Relaxed surfaces of Mg2RhB6 (Pbam)

Miller indices refer to the conventional cell with roughly a = 8.8 Å, b = 11.1 Å, c = 3.4 Å. A slab's termination, or an adsorbate's site, needn't be the most stable one. Unless it was free, the lattice is the bulk crystal's, which may come from another functional.

A (041) slab (120 B, 40 Mg and 20 Rh atoms), relaxed in r2SCAN:
180
Lattice="8.8338 0 0 0 17.6295 0 0 0 24.32" pbc="T T F"
B 6.695 1.821 7.266
B 6.556 10.636 7.266
B 5.602 6.539 7.407
B 7.649 15.354 7.407
B 8.3 1.84 7.465
B 4.951 10.655 7.465
B 8.727 6.351 7.637
Rh 5.668 8.711 7.609
B 4.524 15.166 7.637
Rh 7.583 17.525 7.609
Mg 4.935 0.04 7.715
B 3.652 2.269 7.75
Mg 7.497 4.123 7.665
Mg 8.316 8.855 7.715
B 0.765 11.084 7.75
Mg 5.753 12.938 7.665
B 5.227 2.442 7.761
Mg 3.862 4.57 7.778
B 7.131 6.664 7.786
B 8.024 11.256 7.761
Mg 0.555 13.385 7.778
B 6.119 15.479 7.786
B 2.574 6.612 7.876
B 1.843 15.427 7.876
B 4.162 6.934 7.981
B 0.255 15.749 7.981
Mg 1.438 0.331 8.211
Mg 2.979 9.146 8.211
B 0.584 2.736 8.333
B 1.143 7.235 8.302
B 3.833 11.551 8.333
B 3.274 16.049 8.302
B 2.273 2.816 8.441
Rh 1.297 4.976 8.439
B 2.144 11.631 8.441
Rh 3.119 13.791 8.439
B 5.578 3.418 9.348
B 6.706 7.714 9.266
B 7.673 12.233 9.348
B 6.545 16.528 9.266
B 4.84 7.774 9.432
B 8.411 16.589 9.432
Rh 5.684 5.681 9.492
Rh 7.567 14.496 9.492
B 8.714 3.661 9.697
B 0.802 8.198 9.739
B 4.536 12.475 9.697
B 3.615 17.013 9.739
Mg 7.33 1.395 9.806
Mg 5.921 10.209 9.806
B 2.649 3.829 9.913
B 1.768 12.644 9.913
Mg 3.954 1.718 10.049
Mg 8.36 6.09 10.027
Mg 0.463 10.532 10.049
Mg 4.891 14.905 10.027
B 7.047 3.927 10.067
B 6.204 12.741 10.067
B 7.988 8.466 10.201
B 5.263 17.281 10.201
B 4.282 4.133 10.327
B 0.135 12.948 10.327
Mg 2.871 6.323 10.427
Mg 1.546 15.138 10.427
Rh 1.288 2.082 10.463
Rh 3.129 10.896 10.463
B 1.176 4.36 10.64
B 3.92 8.707 10.587
B 3.241 13.175 10.64
B 0.497 17.522 10.587
B 2.277 0.05 10.67
B 2.14 8.865 10.67
B 6.667 5.055 11.463
B 6.584 13.869 11.463
B 5.6 0.713 11.57
B 4.92 5.159 11.591
B 7.65 9.528 11.57
B 8.331 13.974 11.591
Rh 5.709 3 11.658
Rh 7.541 11.815 11.658
B 8.692 0.935 11.824
Mg 5.973 7.528 11.81
B 4.559 9.75 11.824
Mg 7.278 16.342 11.81
B 2.635 1.146 12.048
B 0.836 5.434 11.968
B 1.782 9.961 12.048
B 3.581 14.249 11.968
Mg 8.365 3.39 12.145
Mg 4.885 12.205 12.145
Mg 0.468 7.839 12.175
Mg 3.949 16.654 12.175
B 7.052 1.269 12.272
B 6.199 10.084 12.272
B 7.998 5.795 12.352
B 5.253 14.61 12.352
B 4.275 1.48 12.496
Mg 2.861 3.702 12.51
B 0.142 10.295 12.496
Mg 1.556 12.517 12.51
B 1.183 1.702 12.75
B 3.914 6.07 12.729
Rh 3.124 8.23 12.662
B 3.234 10.517 12.75
B 0.503 14.885 12.729
Rh 1.293 17.044 12.662
B 2.167 6.175 12.857
B 2.25 14.99 12.857
B 6.694 2.365 13.65
B 6.557 11.18 13.65
B 4.914 2.523 13.733
B 7.658 6.87 13.68
B 8.337 11.337 13.733
B 5.593 15.685 13.68
Rh 5.705 0.333 13.857
Mg 5.963 4.907 13.893
Rh 7.546 9.148 13.857
Mg 7.288 13.721 13.893
B 4.552 7.097 13.993
B 8.699 15.912 13.993
B 0.846 2.764 14.118
B 3.571 11.578 14.118
Mg 8.371 0.697 14.271
Mg 0.474 5.14 14.293
B 1.787 7.303 14.253
Mg 4.88 9.512 14.271
Mg 3.943 13.955 14.293
B 2.63 16.118 14.253
B 6.185 7.401 14.407
B 7.066 16.216 14.407
Mg 2.913 1.02 14.514
Mg 1.504 9.835 14.514
B 8.032 3.032 14.581
B 0.12 7.569 14.623
B 5.218 11.846 14.581
B 4.297 16.384 14.623
Rh 3.15 5.549 14.828
Rh 1.267 14.364 14.828
B 3.994 3.456 14.888
B 0.423 12.271 14.888
B 3.256 7.812 14.972
B 1.161 16.626 14.972
B 2.128 3.516 15.054
B 2.289 12.331 15.054
Rh 7.536 6.254 15.881
B 6.561 8.414 15.879
Rh 5.714 15.069 15.881
B 6.69 17.229 15.879
B 7.691 3.995 16.018
B 8.25 8.493 15.987
B 5.56 12.81 16.018
B 5.001 17.308 15.987
Mg 5.855 2.084 16.109
Mg 7.396 10.899 16.109
B 4.672 4.296 16.339
B 8.578 13.11 16.339
B 6.26 4.618 16.444
B 6.991 13.432 16.444
B 1.702 4.565 16.534
Mg 4.972 6.66 16.542
B 2.714 13.38 16.534
Mg 8.279 15.474 16.542
B 8.069 0.146 16.57
Mg 0.518 2.375 16.605
B 3.607 8.788 16.559
B 5.181 8.961 16.57
Mg 3.899 11.19 16.605
B 0.81 17.603 16.559
Rh 3.166 2.519 16.711
B 0.107 4.879 16.683
Mg 1.337 7.107 16.655
Rh 1.251 11.334 16.711
B 4.31 13.693 16.683
Mg 3.08 15.922 16.655
B 3.883 0.575 16.855
B 3.232 4.691 16.913
B 0.534 9.39 16.855
B 1.185 13.505 16.913
B 2.278 0.594 17.054
B 2.139 9.409 17.054

A (231) slab (120 B, 40 Mg and 20 Rh atoms), relaxed in r2SCAN:
180
Lattice="11.1851 0 0 -4.8727 13.7326 0 0 0 24.5043" pbc="T T F"
B 1.597 0.852 7.312
Mg 4 1.492 7.254
B -2.301 13.238 7.283
B 2.146 7.803 7.368
B 5.191 11.458 7.48
Rh -4.309 12.751 7.469
B 6.274 2.196 7.558
B 5.573 3.557 7.635
B -0.343 4.373 7.641
B 3.18 6.616 7.611
Rh 1.217 5.896 7.696
B 8.714 6.737 7.727
B 8.203 0.203 7.792
Mg 7.837 4.277 7.845
Mg -0.313 8.029 7.769
Mg 4.514 8.638 7.836
B 0.606 10.404 7.77
Mg 2.553 11.65 7.792
B -1.241 5.675 7.902
B 7.103 8.986 7.859
B 1.747 9.318 7.886
B 6.36 10.44 7.953
B 4.578 12.889 7.982
Mg 10.4 1.476 8.147
Mg -2.27 10.831 8.146
B -0.938 13.065 8.227
Rh 6.144 0.19 8.344
B 7.769 1.69 8.27
B 1.896 2.191 8.281
B 0.886 3.582 8.317
Mg 3.213 4.284 8.341
B -2.639 8.3 8.291
B 0.181 11.831 8.396
B 5.522 4.964 8.453
B 4.535 6.34 8.523
Rh 6.721 6.998 8.481
B 6.766 11.508 9.324
B -0.181 6.122 9.399
B 5.674 12.994 9.372
B 4.167 0.596 9.545
B 3.145 2.013 9.518
B 2.752 9.668 9.452
Rh 4.577 10.963 9.525
Mg -3.077 13.698 9.549
B 8.453 2.485 9.639
B 1.023 4.825 9.623
Rh -1.101 4.033 9.714
B 6.632 5.075 9.83
B -1.643 8.689 9.764
B 1.188 12.226 9.833
Mg 5.746 2.576 9.926
B 4.949 7.376 9.918
Mg 2.291 7.083 9.951
Mg 8.706 6.38 10.124
Mg 0.394 9.889 10.07
B 7.893 4.013 10.295
B -0.408 7.6 10.272
B 4.11 8.861 10.258
B 2.461 11.195 10.338
Mg 6.793 9.096 10.401
Rh -0.986 12.217 10.409
Mg 3.313 13.652 10.364
B 5.516 0.066 10.497
B -3.135 11.403 10.484
B 10.839 0.521 10.579
B 9.82 1.959 10.611
Mg 1.03 2.591 10.633
Rh 4.52 5.25 10.565
B -1.956 10.166 10.641
B 3.369 3.271 10.706
B 6.32 6.618 10.686
B 2.31 4.706 10.774
B 4.643 9.946 11.542
B 3.604 11.38 11.601
Mg 5.962 12.065 11.637
B 0.982 0.385 11.725
B 8.95 4.486 11.653
B 0.64 8.026 11.668
Rh 2.469 9.377 11.729
B -2.838 12.685 11.703
B -1.074 3.245 11.843
B 6.31 0.836 11.858
Rh 7.972 2.423 11.892
Mg 3.652 0.988 12.041
B 4.515 3.447 11.976
Mg 0.154 5.526 11.994
B 7.375 7.038 12.019
B -0.923 10.642 12.027
B 2.839 5.766 12.056
Mg -1.718 8.283 12.218
Mg 6.591 4.751 12.287
B 2.034 7.268 12.448
B 5.795 2.392 12.477
B 8.683 5.996 12.485
Mg 4.719 7.508 12.511
B 0.358 9.587 12.529
Mg 1.22 12.046 12.463
Rh -3.1 10.61 12.613
B -1.438 12.198 12.646
B 5.947 9.788 12.661
B 7.711 0.349 12.801
Rh 2.404 3.657 12.775
B 4.232 5.007 12.836
B 3.89 12.649 12.779
Mg 10.096 0.968 12.867
B 1.269 1.654 12.904
B 7.108 8.547 12.851
B 0.23 3.088 12.962
B 2.562 8.328 13.73
B -1.448 6.415 13.818
B 1.503 9.762 13.799
B 6.829 2.868 13.863
Rh 0.353 7.784 13.939
Mg 3.843 10.442 13.871
B 6.237 11.075 13.894
B 5.218 12.513 13.926
B 8.008 1.631 14.02
B -0.644 12.968 14.007
Rh 5.858 0.817 14.095
Mg 9.264 3.937 14.104
Mg -3.313 13.114 14.141
B 2.412 1.838 14.166
B 0.763 4.173 14.246
B 5.28 5.434 14.233
B -3.021 9.021 14.209
Mg 4.479 3.145 14.434
Mg 7.352 6.654 14.38
B -0.076 5.658 14.587
Mg 2.582 5.95 14.553
Mg -0.873 10.458 14.578
B 3.685 0.807 14.672
B 6.516 4.345 14.74
B -1.759 7.958 14.674
Rh 5.974 9.001 14.79
B 3.85 8.208 14.881
B -3.58 10.548 14.865
Rh 0.295 2.07 14.98
B 1.728 11.02 14.986
B 0.706 12.438 14.959
Mg 3.077 13.068 14.955
B 10.384 0.039 15.132
B 2.121 3.366 15.053
B 5.054 6.912 15.105
B 9.292 1.525 15.18
Rh -1.849 6.035 16.024
B 0.338 6.693 15.982
B 4.692 1.203 16.108
B -0.649 8.07 16.051
B 7.512 4.734 16.213
Mg 1.659 8.75 16.163
B 3.987 9.452 16.187
B 2.977 10.842 16.224
B -2.897 11.344 16.234
Rh -1.271 12.844 16.161
B 0.938 13.701 16.277
Mg 7.142 2.203 16.358
Mg 5.658 11.558 16.358
B 0.295 0.145 16.523
B 9.697 2.594 16.551
B 3.126 3.715 16.619
B 8.955 4.048 16.645
B 6.113 7.359 16.602
Mg 2.32 1.384 16.712
B 4.266 2.63 16.735
Mg 0.359 4.395 16.668
Mg 5.186 5.004 16.735
Mg -2.965 8.756 16.659
B -3.33 12.831 16.712
B 7.344 6.296 16.777
Rh 3.656 7.138 16.808
B 1.693 6.417 16.893
B 5.215 8.661 16.863
B -0.7 9.476 16.869
B -1.401 10.838 16.946
Rh 9.182 0.282 17.035
B -0.318 1.576 17.024
B 2.726 5.23 17.137
B 3.275 12.181 17.193
B 2.301 13.528 17.222
Mg 0.873 11.541 17.25

A (311) slab (120 B, 40 Mg and 20 Rh atoms), relaxed in r2SCAN:
180
Lattice="11.5884 0 0 -3.0463 13.216 0 0 0 24.6428" pbc="T T F"
Mg 6.042 9.768 7.212
B 4.516 11.658 7.303
B 6.91 2.777 7.358
B 6.054 12.195 7.384
Rh 7.654 0.597 7.535
B 6.11 7.418 7.515
Mg 4.755 3.852 7.702
B 3.619 5.988 7.746
B 7.629 7.568 7.669
B 1.043 9.807 7.67
B 4.228 1.232 7.821
Mg 7.667 5.101 7.761
B -0.382 9.069 7.761
Rh -0.508 11.198 7.828
B -1.594 13.086 7.77
B 5.724 1.718 7.929
B 0.872 4.614 7.881
Mg 1.927 2.44 7.975
B 9.78 3.569 8.001
Mg 1.371 7.262 7.955
Mg 2.193 12.055 8.004
B 2.999 0.266 8.143
Mg 10.364 1.03 8.193
B 8.389 2.709 8.166
B 2.493 4.833 8.216
B 5.229 6.118 8.183
Rh 4.157 8.023 8.226
B 3.959 10.341 8.186
B -0.202 3.415 8.282
B 2.456 9.504 8.425
Mg 8.931 9.636 8.446
B 7.276 11.517 8.37
B -2.699 12.106 8.394
Rh -1.037 5.442 8.527
B 8.958 7.164 8.522
B -1.016 7.789 8.597
B 6.474 0.831 9.349
B 8.213 1.47 9.465
B 5.795 5.174 9.539
B 5.123 9.739 9.508
B 6.758 10.318 9.545
Rh 6.628 3.044 9.628
Mg 5.156 12.177 9.554
B 0.043 12.334 9.636
B 3.045 3.817 9.664
B -1.56 11.528 9.713
B 0.273 2.501 9.773
B 2.594 8.425 9.834
Rh 1.397 0.539 9.915
B 8.746 6.009 9.927
Mg 6.614 7.618 9.937
B -0.167 7.095 9.975
Mg 3.603 6.209 10.126
Mg 0.33 9.688 10.124
B 4.666 4.035 10.27
Mg 0.9 4.922 10.269
Rh 3.141 10.578 10.346
Mg 4.155 1.467 10.372
B 1.913 2.714 10.43
B 7.336 5.099 10.36
B 4.279 8.599 10.427
B 2.928 12.837 10.449
Mg 9.408 3.556 10.498
B 1.464 7.303 10.579
Rh 9.435 8.026 10.636
B 1.38 12.007 10.638
B 9.311 0.806 10.658
B 10.96 1.401 10.699
B -1.288 5.953 10.712
Mg 7.869 12.148 10.717
B 7.86 9.68 10.771
B -2.042 10.316 10.838
B 5.494 3.266 11.594
Mg 7.184 1.43 11.701
B 7.175 3.891 11.671
B 4.078 12.207 11.68
B 2.072 1.578 11.804
Rh 5.603 5.523 11.803
B 4.777 7.626 11.782
B 5.744 12.781 11.766
B 0.524 0.759 11.943
B 2.005 6.296 11.915
B 1.556 10.88 11.969
Rh 0.334 3.006 12.08
B -0.792 5.001 12.066
B 7.709 8.491 12.075
B -1.198 9.555 12.121
Mg 5.619 10.055 12.068
Mg -0.705 12.148 12.2
Mg 2.588 8.66 12.252
Mg 3.154 3.881 12.443
Mg -0.138 7.369 12.391
B 3.647 6.474 12.522
Mg 8.419 5.974 12.575
B 6.329 7.538 12.568
B 3.241 11.028 12.577
Rh 2.116 13.023 12.563
B 4.972 2.054 12.7
B 0.894 5.149 12.674
B 0.444 9.733 12.728
B 3.424 1.236 12.839
Rh 8.434 10.506 12.84
Mg 9.9 1.383 12.942
B 8.293 3.249 12.877
B 9.261 8.403 12.861
B 9.959 3.822 12.963
B 6.863 12.138 12.972
B 8.543 12.763 13.049
B 4.491 5.713 13.805
B 6.124 1.412 13.944
Mg 6.169 3.881 13.926
B 6.178 6.349 13.872
B 3.738 10.076 13.931
B 7.773 2.007 13.984
B 1.069 4.022 14.005
Rh 4.602 8.003 14.007
B 0.985 8.726 14.064
Mg 4.63 12.473 14.145
B 3.583 0.099 14.213
B -0.479 3.192 14.194
B 9.759 7.43 14.215
Mg 1.34 1.346 14.271
Rh -0.691 5.452 14.297
B 6.702 10.93 14.283
Mg 1.549 11.107 14.374
B -2.217 11.994 14.373
Mg 2.12 6.341 14.518
Mg -1.154 9.82 14.517
Rh 4.099 2.274 14.728
Mg 7.424 8.411 14.706
B 2.617 8.935 14.668
B 5.291 10.02 14.715
B -0.144 7.604 14.809
B 5.223 0.313 14.87
B 4.009 4.502 14.929
B 2.406 3.695 15.007
B -0.596 12.212 14.979
Rh 7.41 12.985 15.015
Mg 8.882 3.852 15.089
B 7.279 5.711 15.098
B 8.915 6.29 15.135
B 8.242 10.855 15.104
B 8.871 1.343 15.178
B 10.61 1.982 15.294
B 3.465 8.24 16.046
B 5.08 8.866 16.12
Rh 3.487 10.587 16.116
B 5.148 3.923 16.249
Mg 5.107 6.393 16.197
B -0.007 6.525 16.218
B 6.762 4.512 16.273
Mg 6.721 1.783 16.449
Rh -1.707 8.006 16.417
B -0.043 11.196 16.426
B 2.651 12.615 16.361
B 8.695 0.104 16.477
B 2.497 2.547 16.499
B 10.079 5.688 16.456
B 8.809 9.911 16.46
Mg 0.256 3.974 16.639
B 4.258 12.46 16.641
Mg 3.569 0.373 16.668
B -0.229 1.095 16.714
Mg 1.078 8.767 16.687
B 1.268 1.581 16.822
Rh 2.957 4.831 16.814
B 1.577 11.415 16.762
B 4.043 2.943 16.873
B 2.832 6.96 16.881
B -1.17 10.041 16.897
Mg 6.371 10.928 16.882
Mg -2.306 12.177 16.941
B 1.406 6.222 16.973
B 6.409 8.462 16.974
Rh 9.43 2.216 17.108
B 7.928 8.611 17.128
B 10.174 0.036 17.285
B 7.984 3.834 17.259
B 9.522 4.372 17.34
Mg 7.996 6.261 17.431

A (021) slab (96 B, 32 Mg and 16 Rh atoms), relaxed in r2SCAN with the first 52 atoms held:
144
Lattice="8.8338 0 0 0 13.0228 0 0 0 25.9088" pbc="T T F"
B 3.263 0.295 10.896
B 1.154 6.806 10.896
Mg 7.287 3.702 10.99
Mg 5.964 10.213 10.99
Mg 3.929 4.101 11.237
Mg 0.488 10.612 11.237
B 6.579 1.248 11.487
Rh 1.255 4.601 11.547
B 6.672 7.76 11.487
Rh 3.162 11.112 11.547
B 8.342 1.382 11.569
B 4.908 7.893 11.569
B 3.596 1.757 11.802
B 0.821 8.269 11.802
B 5.238 2.229 12.095
B 8.013 8.741 12.095
B 0.491 2.605 12.328
B 3.925 9.116 12.328
B 2.255 2.739 12.41
Rh 5.672 5.898 12.351
B 2.162 9.25 12.41
Rh 7.579 12.409 12.351
Mg 8.346 6.397 12.66
Mg 4.905 12.909 12.66
Mg 1.547 0.285 12.907
Mg 2.87 6.796 12.907
B 5.571 3.692 13.001
B 7.68 10.204 13.001
B 8.667 3.985 13.183
B 4.584 10.496 13.183
B 2.612 4.243 13.343
B 1.805 10.754 13.343
B 7.029 4.448 13.47
B 6.222 10.959 13.47
B 4.25 4.706 13.63
B 0.167 11.218 13.63
B 1.154 4.999 13.811
B 3.263 11.51 13.811
Mg 7.287 1.895 13.905
Mg 5.964 8.406 13.905
Mg 3.929 2.294 14.153
Mg 0.488 8.805 14.153
B 6.672 5.952 14.402
B 6.579 12.464 14.402
Rh 1.255 2.793 14.462
B 4.908 6.086 14.485
Rh 3.162 9.305 14.462
B 8.342 12.597 14.485
B 0.821 6.462 14.718
B 3.596 12.973 14.718
B 5.238 0.422 15.011
B 8.013 6.934 15.011
B 7.638 2.236 7.382
B 5.612 8.747 7.382
B 4.662 1.073 7.548
B 8.589 7.584 7.548
B 6.182 1.573 7.558
B 7.069 8.085 7.558
B 1.846 1.4 7.73
B 2.571 7.912 7.73
B 0.311 1.843 7.803
B 4.106 8.354 7.803
B 3.336 2.068 7.944
B 1.081 8.579 7.944
Mg 7.352 5.546 8.284
Mg 3.884 5.918 8.282
Mg 5.899 12.057 8.284
Mg 0.533 12.43 8.282
B 6.605 3.104 8.465
B 6.646 9.616 8.465
B 8.331 3.197 8.645
B 4.92 9.709 8.645
Rh 1.219 6.496 8.668
Rh 3.198 13.008 8.668
B 3.602 3.598 8.765
B 0.815 10.11 8.765
B 5.256 4.088 9.009
B 7.995 10.599 9.009
B 0.502 4.432 9.35
B 3.915 10.943 9.35
B 2.253 4.556 9.428
B 2.163 11.068 9.428
Rh 7.583 1.216 9.453
Rh 5.668 7.727 9.453
Mg 4.928 1.764 9.772
Mg 8.323 8.276 9.772
Mg 1.551 2.145 10.046
B 5.575 5.497 10.044
Mg 2.866 8.656 10.046
B 7.676 12.008 10.044
B 8.658 5.768 10.286
B 4.592 12.28 10.286
B 2.623 6.029 10.426
B 1.794 12.54 10.426
B 7.025 6.255 10.571
B 6.226 12.766 10.571
B 4.255 6.506 10.704
B 0.162 13.017 10.704
B 0.479 0.805 15.237
B 3.938 7.317 15.237
B 2.271 0.941 15.322
Rh 5.695 4.089 15.289
B 2.146 7.452 15.322
Rh 7.556 10.6 15.289
Mg 8.36 4.584 15.551
Mg 4.891 11.096 15.551
Mg 2.869 5.012 15.657
Mg 1.548 11.524 15.657
B 5.58 1.887 15.91
B 7.671 8.399 15.91
B 8.669 2.168 16.098
B 4.582 8.679 16.098
B 2.634 2.437 16.228
B 1.783 8.948 16.228
B 7.057 2.632 16.371
B 6.193 9.143 16.371
B 4.249 2.923 16.507
B 0.168 9.434 16.507
B 1.152 3.109 16.77
B 3.265 9.621 16.77
Mg 7.335 0.057 16.924
Mg 5.916 6.568 16.924
Mg 3.939 0.438 17.199
Mg 0.478 6.949 17.199
Rh 1.285 0.831 17.338
Rh 3.132 7.342 17.338
B 6.655 4.171 17.42
B 6.596 10.683 17.42
B 4.943 4.307 17.462
B 8.307 10.818 17.462
B 0.825 4.629 17.816
B 3.592 11.14 17.816
B 8.06 4.863 17.874
B 5.191 11.375 17.874
B 3.838 5.462 17.977
B 0.579 11.974 17.977
Rh 5.687 2.268 18.058
B 2.221 5.558 18.126
Rh 7.564 8.779 18.058
B 2.196 12.069 18.126
Mg 2.892 3.259 18.415
Mg 1.525 9.771 18.415
Mg 8.377 2.556 18.472
Mg 4.874 9.067 18.472
